Relaxed structures: C2/m As2Te3(001) on R-3m Sb2Te2Se(0001)

2 cells of As2Te3(001) on 4 of Sb2Te2Se(0001), with [010] along [1-210]; the film is strained by +4.4% and −0.7% in the plane and −2.7% along its normal. The learned potential PET-MAD placed the film on the substrate, for up to three pairs of terminations. DFT then relaxed up to 6 Å on each side of the interface, with the rest of the substrate held and the rest of the film rigid, and the same atoms of each slab alone.

The interface (24 As, 24 Sb, 12 Se and 60 Te atoms), relaxed in r2SCAN+rVV10:
120
Lattice="4.1991 0 0 0 14.546 0 0 0 71.68" pbc="T T F"
Te 0.005 -0.001 6.918
Te 2.104 3.635 6.918
Te 0.005 7.272 6.918
Te 2.104 10.908 6.918
Sb 2.103 1.214 8.641
Sb 0.004 4.85 8.641
Sb 2.103 8.486 8.641
Sb 0.004 12.123 8.641
Se 0.006 2.427 10.438
Se 2.105 6.063 10.438
Se 0.006 9.7 10.438
Se 2.105 13.336 10.438
Sb 0 0 12.232
Sb 2.1 3.636 12.232
Sb 0 7.273 12.232
Sb 2.1 10.909 12.232
Te 2.1 1.212 13.966
Te 0 4.849 13.966
Te 2.1 8.485 13.966
Te 0 12.122 13.966
Te 0 2.424 17.075
Te 2.1 6.061 17.075
Te 0 9.697 17.075
Te 2.1 13.334 17.075
Sb 0 0 18.809
Sb 2.1 3.636 18.809
Sb 0 7.273 18.809
Sb 2.1 10.909 18.809
Se 2.1 1.212 20.591
Se 0 4.849 20.591
Se 2.1 8.485 20.591
Se 0 12.122 20.591
Sb 0 2.424 22.372
Sb 2.1 6.061 22.372
Sb 0 9.697 22.372
Sb 2.1 13.334 22.372
Te 0 0 24.107
Te 2.1 3.636 24.107
Te 0 7.273 24.107
Te 2.1 10.909 24.107
Te 2.1 1.212 27.215
Te 0 4.849 27.215
Te 2.1 8.485 27.215
Te 0 12.122 27.215
Sb 0 2.424 28.95
Sb 2.1 6.061 28.95
Sb 0 9.697 28.95
Sb 2.1 13.334 28.95
Se 2.1 3.645 30.707
Se 4.196 7.3 30.73
Se 0.001 14.513 30.747
Se 2.098 10.926 30.764
Sb 2.1 1.181 32.5
Sb 0 4.851 32.483
Sb 2.094 8.472 32.556
Sb 4.195 12.133 32.559
Te 0.003 2.456 34.19
Te 2.099 6.025 34.252
Te 4.192 9.691 34.3
Te 2.096 13.371 34.306
As 2.056 8.423 36.983
As 4.146 0.947 37.191
Te 2.057 10.889 37.82
Te 4.145 3.461 37.888
Te 4.155 7.368 38.408
Te 2.047 14.542 38.681
As 4.147 10.09 39.725
As 2.047 2.764 39.812
Te 2.051 5.28 40.855
Te 4.149 12.56 40.879
Te 2.053 9.101 41.416
Te 4.144 1.805 41.509
As 4.142 4.326 42.554
As 2.042 11.599 42.554
Te 4.146 7.004 43.998
Te 2.046 14.277 43.998
Te 2.053 3.485 44.437
Te 4.152 10.758 44.437
As 2.039 5.918 45.429
As 4.138 13.191 45.429
As 4.14 2.029 46.649
As 2.04 9.302 46.649
Te 4.146 4.457 47.664
Te 2.047 11.73 47.664
Te 2.045 0.94 48.08
Te 4.144 8.213 48.08
As 2.039 3.609 49.531
As 4.138 10.882 49.531
Te 2.052 6.138 50.608
Te 4.152 13.411 50.608
Te 4.147 2.607 51.202
Te 2.048 9.88 51.202
As 4.142 5.13 52.271
As 2.042 12.403 52.271
Te 2.046 0.535 53.716
Te 4.146 7.808 53.716
Te 2.053 4.289 54.154
Te 4.152 11.562 54.154
As 2.039 6.721 55.146
As 4.138 13.994 55.146
As 4.14 2.832 56.367
As 2.04 10.105 56.367
Te 4.146 5.261 57.381
Te 2.047 12.534 57.381
Te 2.045 1.743 57.798
Te 4.144 9.016 57.798
As 2.039 4.413 59.249
As 4.138 11.686 59.249
Te 2.05 6.949 60.306
Te 4.149 14.222 60.306
Te 4.147 3.478 60.959
Te 2.048 10.751 60.959
As 4.137 5.997 62.032
As 2.037 13.271 62.032
Te 2.059 1.457 63.337
Te 4.159 8.73 63.337
Te 2.058 5.252 63.957
Te 4.157 12.525 63.957
As 4.156 0.453 64.742
As 2.057 7.726 64.742

The strained slab of C2/m As2Te3(001) alone (24 As and 36 Te atoms), relaxed in r2SCAN+rVV10:
60
Lattice="4.1991 0 0 0 14.546 0 0 0 40.96" pbc="T T F"
As 4.15 1.071 6.656
As 2.048 8.345 6.653
Te 4.151 3.537 7.427
Te 2.048 10.81 7.426
Te 2.05 0.074 8.126
Te 4.147 7.349 8.124
As 2.046 2.815 9.348
As 4.142 10.088 9.347
Te 2.048 5.309 10.437
Te 4.147 12.58 10.437
Te 4.148 1.846 11.041
Te 2.045 9.119 11.039
As 4.14 4.361 12.131
As 2.04 11.634 12.131
Te 4.144 7.04 13.575
Te 2.044 14.312 13.575
Te 2.05 3.52 14.014
Te 4.15 10.793 14.014
As 2.037 5.953 15.006
As 4.136 13.226 15.006
As 4.138 2.064 16.226
As 2.038 9.337 16.226
Te 4.144 4.493 17.241
Te 2.045 11.766 17.241
Te 2.043 0.975 17.657
Te 4.142 8.248 17.657
As 2.037 3.644 19.108
As 4.136 10.917 19.108
Te 2.05 6.173 20.185
Te 4.149 13.446 20.185
Te 4.145 2.642 20.779
Te 2.046 9.915 20.779
As 4.14 5.165 21.848
As 2.04 12.438 21.848
Te 2.044 0.57 23.293
Te 4.144 7.843 23.293
Te 2.05 4.324 23.731
Te 4.15 11.597 23.731
As 2.037 6.757 24.723
As 4.136 14.03 24.723
As 4.138 2.868 25.944
As 2.038 10.14 25.944
Te 4.144 5.296 26.958
Te 2.045 12.569 26.958
Te 2.043 1.778 27.375
Te 4.142 9.052 27.375
As 2.037 4.448 28.826
As 4.136 11.721 28.826
Te 2.047 6.984 29.884
Te 4.147 14.257 29.884
Te 4.145 3.513 30.536
Te 2.046 10.786 30.536
As 4.135 6.033 31.608
As 2.035 13.306 31.608
Te 2.057 1.492 32.914
Te 4.157 8.765 32.914
Te 2.055 5.288 33.534
Te 4.155 12.561 33.534
As 4.154 0.488 34.319
As 2.054 7.761 34.319
